Relaxed structures: P3221 SiO2(10-10) on P63mc AlN(10-10)

3 cells of SiO2(10-10) on 5 of AlN(10-10), with [1-210] along [0001]; the film is strained by +2.0% and −4.0% in the plane and +1.0% along its normal. The learned potential PET-MAD placed the film on the substrate, for up to three pairs of terminations. DFT then relaxed up to 6 Å on each side of the interface, with the rest of the substrate held and the rest of the film rigid, and the same atoms of each slab alone.

The interface (70 Al, 70 N, 90 O and 45 Si atoms), relaxed in r2SCAN+rVV10:
275
Lattice="0 4.9718 0 -15.5079 0 0 0 0 53.76" pbc="T T F"
N -12.408 3.088 7.105
N -9.306 3.088 7.105
N -6.205 3.088 7.105
N -3.103 3.088 7.105
N -0.002 3.088 7.105
Al -12.409 4.838 7.301
Al -9.308 4.838 7.301
Al -6.206 4.838 7.301
Al -3.104 4.838 7.301
Al -0.003 4.838 7.301
N -13.96 0.605 7.934
N -10.858 0.605 7.934
N -7.757 0.605 7.934
N -4.655 0.605 7.934
N -1.553 0.605 7.934
Al -13.958 2.504 7.871
Al -10.856 2.504 7.871
Al -7.755 2.504 7.871
Al -4.653 2.504 7.871
Al -1.552 2.504 7.871
N -13.958 3.065 9.744
N -10.857 3.065 9.744
N -7.755 3.065 9.744
N -4.654 3.065 9.744
N -1.552 3.065 9.744
Al -13.958 4.949 9.78
Al -10.857 4.949 9.78
Al -7.755 4.949 9.78
Al -4.654 4.949 9.78
Al -1.552 4.949 9.78
N -12.408 0.586 10.63
N -9.306 0.586 10.63
N -6.205 0.586 10.63
N -3.103 0.586 10.63
N -0.002 0.586 10.63
Al -12.407 2.49 10.627
Al -9.306 2.49 10.627
Al -6.204 2.49 10.627
Al -3.103 2.49 10.627
Al -0.001 2.49 10.627
N -12.406 3.066 12.425
N -9.305 3.066 12.425
N -6.203 3.066 12.425
N -3.102 3.066 12.425
N 0 3.066 12.425
Al -12.406 4.963 12.425
Al -9.305 4.963 12.425
Al -6.203 4.963 12.425
Al -3.102 4.963 12.425
Al 0 4.963 12.425
N -13.957 0.58 13.32
N -10.855 0.58 13.32
N -7.754 0.58 13.32
N -4.652 0.58 13.32
N -1.551 0.58 13.32
Al -13.957 2.478 13.32
Al -10.855 2.478 13.32
Al -7.754 2.478 13.32
Al -4.652 2.478 13.32
Al -1.551 2.478 13.32
N -13.957 3.066 15.111
N -10.855 3.066 15.111
N -7.754 3.066 15.111
N -4.652 3.066 15.111
N -1.551 3.066 15.111
Al -13.957 4.963 15.111
Al -10.855 4.963 15.111
Al -7.754 4.963 15.111
Al -4.652 4.963 15.111
Al -1.551 4.963 15.111
N -12.406 0.58 16.006
N -9.305 0.58 16.006
N -6.203 0.58 16.006
N -3.102 0.58 16.006
N 0 0.58 16.006
Al -12.406 2.478 16.006
Al -9.305 2.478 16.006
Al -6.203 2.478 16.006
Al -3.102 2.478 16.006
Al 0 2.478 16.006
N -12.406 3.066 17.797
N -9.305 3.066 17.797
N -6.203 3.066 17.797
N -3.102 3.066 17.797
N 0 3.066 17.797
Al -12.406 4.963 17.797
Al -9.305 4.963 17.797
Al -6.203 4.963 17.797
Al -3.102 4.963 17.797
Al 0 4.963 17.797
N -13.957 0.58 18.692
N -10.855 0.58 18.692
N -7.754 0.58 18.692
N -4.652 0.58 18.692
N -1.551 0.58 18.692
Al -13.957 2.478 18.692
Al -10.855 2.478 18.692
Al -7.754 2.478 18.692
Al -4.652 2.478 18.692
Al -1.551 2.478 18.692
N -4.639 3.07 20.445
Al -7.754 0.005 20.498
Al -1.557 0.003 20.491
N -13.932 3.062 20.484
N -10.869 3.072 20.493
N -7.769 3.072 20.489
N -1.544 3.073 20.479
Al -13.937 4.962 20.508
Al -10.874 4.97 20.505
Al -4.656 4.956 20.469
Al -15.501 2.471 21.343
Al -6.184 2.464 21.316
Al -3.109 2.481 21.347
N -15.482 0.581 21.363
N -9.342 0.6 21.36
N -6.176 0.578 21.361
N -3.131 0.588 21.369
Al -12.393 2.483 21.402
Al -9.317 2.494 21.41
N -12.409 0.575 21.526
N -15.477 3.089 23.12
N -6.113 3.082 23.054
N -3.12 3.105 23.125
Al -9.24 0.032 23.152
Al -3.071 0.015 23.182
N -12.404 3.06 23.212
N -9.328 3.122 23.214
Al -6.249 4.95 23.189
Al -0.101 4.964 23.164
Al -12.378 4.957 23.367
N -7.747 0.651 23.882
N -1.575 0.672 23.908
Al -7.657 2.444 23.946
Al -13.985 2.462 23.943
Al -4.634 2.49 23.948
Al -1.545 2.464 23.952
N -14.104 0.555 24.239
N -4.69 0.565 24.197
Al -10.827 2.579 24.209
N -10.758 0.632 24.28
O -7.011 3.095 25.466
O -1.487 3.204 25.531
O -11.543 3.332 25.699
O -13.982 2.433 25.84
O -4.012 2.366 25.81
Si -10.016 0.555 25.896
Si -4.511 0.731 25.911
O -9.285 2.023 25.92
Si -14.506 0.8 25.955
Si -8.178 3.073 26.534
Si -2.737 3.268 26.482
Si -12.824 3.376 26.637
O -8.989 4.469 26.561
O -3.401 4.748 26.617
O -0.369 0.875 26.845
O -13.575 4.789 26.825
O -5.781 0.777 26.914
O -11.158 0.728 27.029
O -2.317 2.526 27.855
O -7.541 2.564 27.936
O -12.603 2.664 28.059
Si -6.268 1.596 28.234
Si -1.022 1.578 28.183
Si -11.401 1.601 28.341
O -15.354 2.505 28.787
O -10.131 2.466 28.795
O -5.035 2.491 28.78
O -1.543 0.557 29.34
O -6.702 0.552 29.39
O -11.818 0.558 29.481
O -14.188 4.507 29.965
O -9.025 4.509 29.976
O -3.845 4.495 29.969
Si -14.755 3.015 30.192
Si -9.575 3.018 30.205
Si -4.424 3.007 30.185
Si -13.039 0.523 30.515
Si -7.87 0.523 30.515
Si -2.701 0.523 30.515
O -13.611 2.011 30.74
O -8.442 2.011 30.74
O -3.272 2.011 30.74
O -10.758 3.045 31.3
O -5.589 3.045 31.3
O -0.42 3.045 31.3
O -12.483 4.941 31.92
O -7.313 4.941 31.92
O -2.144 4.941 31.92
Si -11.313 3.983 32.484
Si -6.144 3.983 32.484
Si -0.975 3.983 32.484
O -15.313 4.94 33.05
O -10.143 4.94 33.05
O -4.974 4.94 33.05
O -11.865 3.044 33.67
O -6.696 3.044 33.67
O -1.526 3.044 33.67
O -14.188 2.013 34.231
O -9.018 2.013 34.231
O -3.849 2.013 34.231
Si -14.755 0.523 34.454
Si -9.586 0.523 34.454
Si -4.417 0.523 34.454
Si -13.039 3.009 34.778
Si -7.87 3.009 34.778
Si -2.701 3.009 34.778
O -13.611 4.497 35.003
O -8.442 4.497 35.003
O -3.272 4.497 35.003
O -10.758 0.559 35.563
O -5.589 0.559 35.563
O -0.42 0.559 35.563
O -12.483 2.455 36.183
O -7.313 2.455 36.183
O -2.144 2.455 36.183
Si -11.313 1.497 36.747
Si -6.144 1.497 36.747
Si -0.975 1.497 36.747
O -15.313 2.454 37.313
O -10.143 2.454 37.313
O -4.974 2.454 37.313
O -11.865 0.558 37.933
O -6.696 0.558 37.933
O -1.526 0.558 37.933
O -14.188 4.499 38.494
O -9.018 4.499 38.494
O -3.849 4.499 38.494
Si -14.755 3.009 38.717
Si -9.586 3.009 38.717
Si -4.417 3.009 38.717
Si -13.039 0.523 39.041
Si -7.87 0.523 39.041
Si -2.701 0.523 39.041
O -13.611 2.011 39.266
O -8.442 2.011 39.266
O -3.272 2.011 39.266
O -10.758 3.045 39.826
O -5.589 3.045 39.826
O -0.42 3.045 39.826
O -12.467 4.96 40.449
O -7.298 4.96 40.449
O -2.128 4.96 40.449
Si -11.305 3.991 41.004
Si -6.136 3.991 41.004
Si -0.967 3.991 41.004
O -15.271 4.922 41.563
O -10.101 4.922 41.563
O -4.932 4.922 41.563
O -11.872 3.072 42.2
O -6.702 3.072 42.2
O -1.533 3.072 42.2
O -14.149 1.961 42.858
O -8.98 1.961 42.858
O -3.811 1.961 42.858
Si -14.768 0.481 42.995
Si -9.598 0.481 42.995
Si -4.429 0.481 42.995
Si -13.007 2.997 43.339
Si -7.838 2.997 43.339
Si -2.668 2.997 43.339
O -13.663 4.445 43.604
O -8.494 4.445 43.604
O -3.324 4.445 43.604
O -10.87 0.541 44.003
O -5.701 0.541 44.003
O -0.532 0.541 44.003
O -12.37 2.512 44.747
O -7.201 2.512 44.747
O -2.031 2.512 44.747
Si -11.298 1.439 45.282
Si -6.129 1.439 45.282
Si -0.959 1.439 45.282
O -10.714 1.325 46.664
O -5.545 1.325 46.664
O -0.376 1.325 46.664

The strained slab of P3221 SiO2(10-10) alone (90 O and 45 Si atoms), relaxed in r2SCAN+rVV10:
135
Lattice="0 4.9718 0 -15.5079 0 0 0 0 35.84" pbc="T T F"
O -6.733 3.332 7.199
O -11.43 0.968 7.454
O -8.801 1.429 7.488
O -3.138 1.976 7.483
O -14.031 0.501 7.554
O -0.63 3.392 7.669
Si -7.992 2.812 7.902
O -9.363 3.843 7.86
Si -9.883 0.392 8.015
O -13.61 3.001 8.021
Si -12.834 1.509 8.098
Si -2.095 3.015 8.222
Si -14.735 4.163 8.195
Si -3.54 0.883 8.639
O -2.866 4.393 8.589
O -4.968 0.868 9.296
O -1.988 1.844 9.506
O -7.428 2.277 9.51
O -15.438 4.936 9.528
O -10.149 0.43 9.625
O -12.563 1.548 9.701
Si -6.188 1.617 10.254
Si -0.689 1.098 10.389
Si -11.165 1.268 10.496
O -15.33 2.353 10.918
O -5.113 2.654 10.933
O -10.369 2.58 10.987
O -6.696 0.641 11.487
O -1.485 0.416 11.587
O -11.716 0.441 11.76
O -14.188 4.482 12.074
O -8.981 4.472 12.124
O -3.826 4.497 12.104
Si -14.759 2.987 12.329
Si -9.6 3.007 12.333
Si -4.442 3.021 12.331
Si -13.037 0.516 12.661
Si -7.867 0.516 12.661
Si -2.698 0.516 12.661
O -13.608 2.005 12.886
O -8.439 2.005 12.886
O -3.269 2.005 12.886
O -10.755 3.039 13.447
O -5.586 3.039 13.447
O -0.417 3.039 13.447
O -12.48 4.935 14.067
O -7.31 4.935 14.067
O -2.141 4.935 14.067
Si -11.31 3.976 14.631
Si -6.141 3.976 14.631
Si -0.972 3.976 14.631
O -15.31 4.933 15.196
O -10.14 4.933 15.196
O -4.971 4.933 15.196
O -11.862 3.038 15.817
O -6.693 3.038 15.817
O -1.523 3.038 15.817
O -14.185 2.007 16.378
O -9.015 2.007 16.378
O -3.846 2.007 16.378
Si -14.753 0.516 16.601
Si -9.583 0.516 16.601
Si -4.414 0.516 16.601
Si -13.037 3.002 16.924
Si -7.867 3.002 16.924
Si -2.698 3.002 16.924
O -13.608 4.49 17.149
O -8.439 4.49 17.149
O -3.269 4.49 17.149
O -10.755 0.553 17.71
O -5.586 0.553 17.71
O -0.417 0.553 17.71
O -12.48 2.449 18.33
O -7.31 2.449 18.33
O -2.141 2.449 18.33
Si -11.31 1.49 18.894
Si -6.141 1.49 18.894
Si -0.972 1.49 18.894
O -15.31 2.447 19.459
O -10.14 2.447 19.459
O -4.971 2.447 19.459
O -11.862 0.552 20.08
O -6.693 0.552 20.08
O -1.523 0.552 20.08
O -14.185 4.492 20.641
O -9.015 4.492 20.641
O -3.846 4.492 20.641
Si -14.753 3.002 20.864
Si -9.583 3.002 20.864
Si -4.414 3.002 20.864
Si -13.037 0.516 21.187
Si -7.867 0.516 21.187
Si -2.698 0.516 21.187
O -13.608 2.005 21.412
O -8.439 2.005 21.412
O -3.269 2.005 21.412
O -10.755 3.039 21.973
O -5.586 3.039 21.973
O -0.417 3.039 21.973
O -12.464 4.954 22.596
O -7.295 4.954 22.596
O -2.125 4.954 22.596
Si -11.302 3.985 23.151
Si -6.133 3.985 23.151
Si -0.964 3.985 23.151
O -15.268 4.915 23.71
O -10.099 4.915 23.71
O -4.929 4.915 23.71
O -11.869 3.065 24.347
O -6.699 3.065 24.347
O -1.53 3.065 24.347
O -14.146 1.954 25.005
O -8.977 1.954 25.005
O -3.808 1.954 25.005
Si -14.765 0.475 25.142
Si -9.596 0.475 25.142
Si -4.426 0.475 25.142
Si -13.004 2.99 25.485
Si -7.835 2.99 25.485
Si -2.665 2.99 25.485
O -13.66 4.439 25.75
O -8.491 4.439 25.75
O -3.321 4.439 25.75
O -10.867 0.534 26.15
O -5.698 0.534 26.15
O -0.529 0.534 26.15
O -12.367 2.505 26.893
O -7.198 2.505 26.893
O -2.029 2.505 26.893
Si -11.295 1.433 27.428
Si -6.126 1.433 27.428
Si -0.956 1.433 27.428
O -10.711 1.319 28.81
O -5.542 1.319 28.81
O -0.373 1.319 28.81

The interface (70 Al, 70 N, 90 O and 45 Si atoms), relaxed in r2SCAN+rVV10:
275
Lattice="0 4.9718 0 -15.5079 0 0 0 0 51.84" pbc="T T F"
N -12.408 3.088 6.659
N -9.306 3.088 6.659
N -6.205 3.088 6.659
N -3.103 3.088 6.659
N -0.002 3.088 6.659
Al -12.409 4.838 6.856
Al -9.308 4.838 6.856
Al -6.206 4.838 6.856
Al -3.104 4.838 6.856
Al -0.003 4.838 6.856
Al -13.958 2.504 7.426
Al -10.856 2.504 7.426
Al -7.755 2.504 7.426
Al -4.653 2.504 7.426
Al -1.552 2.504 7.426
N -13.96 0.605 7.489
N -10.858 0.605 7.489
N -7.757 0.605 7.489
N -4.655 0.605 7.489
N -1.553 0.605 7.489
N -13.958 3.065 9.299
N -10.857 3.065 9.299
N -7.755 3.065 9.299
N -4.654 3.065 9.299
N -1.552 3.065 9.299
Al -13.958 4.949 9.335
Al -10.857 4.949 9.335
Al -7.755 4.949 9.335
Al -4.654 4.949 9.335
Al -1.552 4.949 9.335
N -12.408 0.586 10.185
N -9.306 0.586 10.185
N -6.205 0.586 10.185
N -3.103 0.586 10.185
N -0.002 0.586 10.185
Al -12.407 2.49 10.181
Al -9.306 2.49 10.181
Al -6.204 2.49 10.181
Al -3.103 2.49 10.181
Al -0.001 2.49 10.181
N -12.406 3.066 11.98
N -9.305 3.066 11.98
N -6.203 3.066 11.98
N -3.102 3.066 11.98
N 0 3.066 11.98
Al -12.406 4.963 11.98
Al -9.305 4.963 11.98
Al -6.203 4.963 11.98
Al -3.102 4.963 11.98
Al 0 4.963 11.98
N -13.957 0.58 12.875
N -10.855 0.58 12.875
N -7.754 0.58 12.875
N -4.652 0.58 12.875
N -1.551 0.58 12.875
Al -13.957 2.478 12.875
Al -10.855 2.478 12.875
Al -7.754 2.478 12.875
Al -4.652 2.478 12.875
Al -1.551 2.478 12.875
N -13.957 3.066 14.666
N -10.855 3.066 14.666
N -7.754 3.066 14.666
N -4.652 3.066 14.666
N -1.551 3.066 14.666
Al -13.957 4.963 14.666
Al -10.855 4.963 14.666
Al -7.754 4.963 14.666
Al -4.652 4.963 14.666
Al -1.551 4.963 14.666
N -12.406 0.58 15.561
N -9.305 0.58 15.561
N -6.203 0.58 15.561
N -3.102 0.58 15.561
N 0 0.58 15.561
Al -12.406 2.478 15.561
Al -9.305 2.478 15.561
Al -6.203 2.478 15.561
Al -3.102 2.478 15.561
Al 0 2.478 15.561
N -12.406 3.066 17.352
N -9.305 3.066 17.352
N -6.203 3.066 17.352
N -3.102 3.066 17.352
N 0 3.066 17.352
Al -12.406 4.963 17.352
Al -9.305 4.963 17.352
Al -6.203 4.963 17.352
Al -3.102 4.963 17.352
Al 0 4.963 17.352
N -13.957 0.58 18.247
N -10.855 0.58 18.247
N -7.754 0.58 18.247
N -4.652 0.58 18.247
N -1.551 0.58 18.247
Al -13.957 2.478 18.247
Al -10.855 2.478 18.247
Al -7.754 2.478 18.247
Al -4.652 2.478 18.247
Al -1.551 2.478 18.247
Al -10.846 0.004 20.042
Al -4.656 0 20.038
N -10.873 3.075 20.032
N -7.751 3.076 20.029
N -4.674 3.072 20.027
N -1.52 3.061 20.032
Al -7.748 4.968 20.033
N -13.988 3.06 20.058
Al -13.975 4.96 20.057
Al -1.52 4.957 20.051
N -12.425 0.589 20.907
N -9.277 0.593 20.918
N -6.214 0.59 20.935
N -3.071 0.585 20.885
Al -12.424 2.484 20.926
Al -9.307 2.482 20.895
Al -6.223 2.487 20.942
Al -3.1 2.47 20.851
Al -0.013 2.467 20.999
N -15.499 0.555 21.061
N -3.119 3.094 22.582
Al -12.316 0.029 22.694
Al -9.303 0.034 22.746
Al -3.14 0.006 22.679
N -12.449 3.098 22.73
N -9.311 3.116 22.652
Al -6.141 0.036 22.753
N -0.049 3.016 22.838
N -6.242 3.106 22.776
Al -15.475 4.922 22.897
Al -4.631 2.435 23.416
Al -10.853 2.472 23.441
N -10.819 0.701 23.465
N -4.611 0.661 23.491
Al -7.834 2.52 23.648
Al -1.699 2.489 23.648
N -7.699 0.628 23.705
Al -13.957 2.437 23.707
N -13.815 0.532 23.794
N -1.597 0.587 23.758
O -2.439 3.292 25.057
O -8.324 3.378 25.11
O -14.015 3.241 25.24
Si -13.288 4.667 25.305
Si -7.619 4.812 25.27
Si -1.98 4.823 25.315
O -11.705 4.129 25.571
O -6.105 4.376 25.744
O -0.591 4.578 26.119
O -2.939 0.765 26.235
O -8.157 0.865 26.387
O -13.468 0.722 26.533
O -10.367 2.248 26.788
O -5.059 2.192 26.796
Si -11.097 3.669 27.019
Si -5.705 3.644 27.138
O -0.082 2.073 27.238
Si -4.017 1.083 27.397
Si -9.342 1.176 27.432
Si -0.476 3.623 27.433
O -10.097 4.748 27.67
Si -14.489 0.992 27.758
O -4.674 4.651 27.849
O -12.27 3.487 28.11
O -6.975 3.497 28.13
O -1.89 3.637 28.201
O -14.955 4.506 28.301
O -8.739 1.725 28.83
O -3.466 1.684 28.792
O -13.816 1.62 29.062
Si -12.666 2.668 29.432
Si -7.536 2.657 29.391
Si -2.358 2.675 29.404
O -6.353 1.718 29.967
O -11.425 1.786 29.964
O -1.157 1.753 29.971
O -13.205 3.638 30.587
O -8.036 3.638 30.587
O -2.866 3.638 30.587
O -10.359 4.669 31.148
O -5.189 4.669 31.148
O -0.02 4.669 31.148
Si -10.926 1.187 31.371
Si -5.757 1.187 31.371
Si -0.588 1.187 31.371
Si -14.38 3.674 31.694
Si -9.21 3.674 31.694
Si -4.041 3.674 31.694
O -14.951 2.185 31.919
O -9.782 2.185 31.919
O -4.612 2.185 31.919
O -12.099 1.151 32.48
O -6.929 1.151 32.48
O -1.76 1.151 32.48
O -13.823 4.227 33.1
O -8.654 4.227 33.1
O -3.484 4.227 33.1
Si -12.653 0.213 33.664
Si -7.484 0.213 33.664
Si -2.315 0.213 33.664
O -11.483 4.228 34.23
O -6.314 4.228 34.23
O -1.145 4.228 34.23
O -13.205 1.152 34.85
O -8.036 1.152 34.85
O -2.866 1.152 34.85
O -10.359 2.183 35.411
O -5.189 2.183 35.411
O -0.02 2.183 35.411
Si -10.926 3.673 35.634
Si -5.757 3.673 35.634
Si -0.588 3.673 35.634
Si -14.38 1.188 35.957
Si -9.21 1.188 35.957
Si -4.041 1.188 35.957
O -14.951 4.671 36.182
O -9.782 4.671 36.182
O -4.612 4.671 36.182
O -12.099 3.637 36.743
O -6.929 3.637 36.743
O -1.76 3.637 36.743
O -13.823 1.741 37.363
O -8.654 1.741 37.363
O -3.484 1.741 37.363
Si -12.653 2.699 37.927
Si -7.484 2.699 37.927
Si -2.315 2.699 37.927
O -11.483 1.742 38.492
O -6.314 1.742 38.492
O -1.145 1.742 38.492
O -13.205 3.638 39.113
O -8.036 3.638 39.113
O -2.866 3.638 39.113
O -10.359 4.669 39.674
O -5.189 4.669 39.674
O -0.02 4.669 39.674
Si -10.926 1.187 39.897
Si -5.757 1.187 39.897
Si -0.588 1.187 39.897
Si -14.37 3.668 40.222
Si -9.201 3.668 40.222
Si -4.032 3.668 40.222
O -14.961 2.186 40.466
O -9.792 2.186 40.466
O -4.622 2.186 40.466
O -12.151 1.194 40.961
O -6.982 1.194 40.961
O -1.813 1.194 40.961
O -13.736 4.167 41.615
O -8.567 4.167 41.615
O -3.397 4.167 41.615
Si -12.678 0.272 42.175
Si -7.509 0.272 42.175
Si -2.34 0.272 42.175
O -11.388 4.626 42.896
O -6.219 4.626 42.896
O -1.05 4.626 42.896
O -13.477 1.21 43.246
O -8.307 1.21 43.246
O -3.138 1.21 43.246
O -15.219 2.907 44.212
O -10.05 2.907 44.212
O -4.88 2.907 44.212
Si -14.633 1.478 44.267
Si -9.464 1.478 44.267
Si -4.295 1.478 44.267
Si -11.204 4.071 44.465
Si -6.034 4.071 44.465
Si -0.865 4.071 44.465
O -15.386 0.356 45.064
O -10.217 0.356 45.064
O -5.048 0.356 45.064
O -12.492 3.647 45.181
O -7.323 3.647 45.181
O -2.154 3.647 45.181

The strained slab of P3221 SiO2(10-10) alone (90 O and 45 Si atoms), relaxed in r2SCAN+rVV10:
135
Lattice="0 4.9718 0 -15.5079 0 0 0 0 34.56" pbc="T T F"
O -14.288 4.567 6.883
O -9.138 4.561 6.909
O -3.943 4.559 6.885
Si -13.294 4.918 7.959
Si -8.134 4.92 7.972
Si -2.954 4.918 7.961
O -11.994 4.121 8.467
O -6.827 4.126 8.464
O -1.651 4.125 8.464
O -13.412 1.213 8.966
O -8.244 1.219 8.975
O -3.076 1.212 8.969
O -14.965 3.245 9.63
O -4.633 3.24 9.632
O -9.795 3.253 9.643
Si -11.094 4.207 9.807
Si -5.927 4.199 9.806
Si -0.752 4.202 9.806
Si -14.495 1.748 10.036
Si -4.16 1.745 10.04
Si -9.33 1.752 10.043
O -10.587 0.744 10.084
O -5.412 0.731 10.091
O -0.241 0.736 10.087
O -11.975 3.718 11.065
O -6.812 3.708 11.06
O -1.636 3.712 11.061
O -13.795 1.842 11.492
O -8.632 1.836 11.501
O -3.459 1.84 11.495
Si -12.619 2.734 12.162
Si -7.453 2.729 12.164
Si -2.281 2.732 12.162
O -11.505 1.732 12.75
O -6.336 1.731 12.75
O -1.167 1.731 12.75
O -13.213 3.631 13.364
O -8.043 3.631 13.364
O -2.874 3.631 13.364
O -10.366 4.662 13.924
O -5.197 4.662 13.924
O -0.028 4.662 13.924
Si -10.934 1.18 14.147
Si -5.765 1.18 14.147
Si -0.596 1.18 14.147
Si -14.387 3.666 14.471
Si -9.218 3.666 14.471
Si -4.049 3.666 14.471
O -14.959 2.178 14.696
O -9.79 2.178 14.696
O -4.62 2.178 14.696
O -12.106 1.144 15.256
O -6.937 1.144 15.256
O -1.768 1.144 15.256
O -13.831 4.22 15.876
O -8.661 4.22 15.876
O -3.492 4.22 15.876
Si -12.661 0.206 16.441
Si -7.492 0.206 16.441
Si -2.323 0.206 16.441
O -11.491 4.221 17.006
O -6.322 4.221 17.006
O -1.153 4.221 17.006
O -13.213 1.145 17.626
O -8.043 1.145 17.626
O -2.874 1.145 17.626
O -10.366 2.176 18.187
O -5.197 2.176 18.187
O -0.028 2.176 18.187
Si -10.934 3.666 18.41
Si -5.765 3.666 18.41
Si -0.596 3.666 18.41
Si -14.387 1.181 18.734
Si -9.218 1.181 18.734
Si -4.049 1.181 18.734
O -14.959 4.664 18.959
O -9.79 4.664 18.959
O -4.62 4.664 18.959
O -12.106 3.63 19.519
O -6.937 3.63 19.519
O -1.768 3.63 19.519
O -13.831 1.734 20.139
O -8.661 1.734 20.139
O -3.492 1.734 20.139
Si -12.661 2.692 20.703
Si -7.492 2.692 20.703
Si -2.323 2.692 20.703
O -11.491 1.735 21.269
O -6.322 1.735 21.269
O -1.153 1.735 21.269
O -13.213 3.631 21.889
O -8.043 3.631 21.889
O -2.874 3.631 21.889
O -10.366 4.662 22.45
O -5.197 4.662 22.45
O -0.028 4.662 22.45
Si -10.934 1.18 22.673
Si -5.765 1.18 22.673
Si -0.596 1.18 22.673
Si -14.378 3.661 22.998
Si -9.209 3.661 22.998
Si -4.04 3.661 22.998
O -14.969 2.179 23.242
O -9.8 2.179 23.242
O -4.63 2.179 23.242
O -12.159 1.187 23.737
O -6.99 1.187 23.737
O -1.821 1.187 23.737
O -13.744 4.16 24.392
O -8.575 4.16 24.392
O -3.405 4.16 24.392
Si -12.686 0.265 24.951
Si -7.517 0.265 24.951
Si -2.348 0.265 24.951
O -11.396 4.619 25.672
O -6.227 4.619 25.672
O -1.057 4.619 25.672
O -13.485 1.203 26.022
O -8.315 1.203 26.022
O -3.146 1.203 26.022
Si -14.641 1.471 27.043
Si -9.472 1.471 27.043
Si -4.303 1.471 27.043
O -15.227 2.9 26.988
O -10.057 2.9 26.988
O -4.888 2.9 26.988
Si -11.211 4.064 27.241
Si -6.042 4.064 27.241
Si -0.873 4.064 27.241
O -15.394 0.349 27.84
O -10.225 0.349 27.84
O -5.056 0.349 27.84
O -12.5 3.64 27.957
O -7.331 3.64 27.957
O -2.161 3.64 27.957
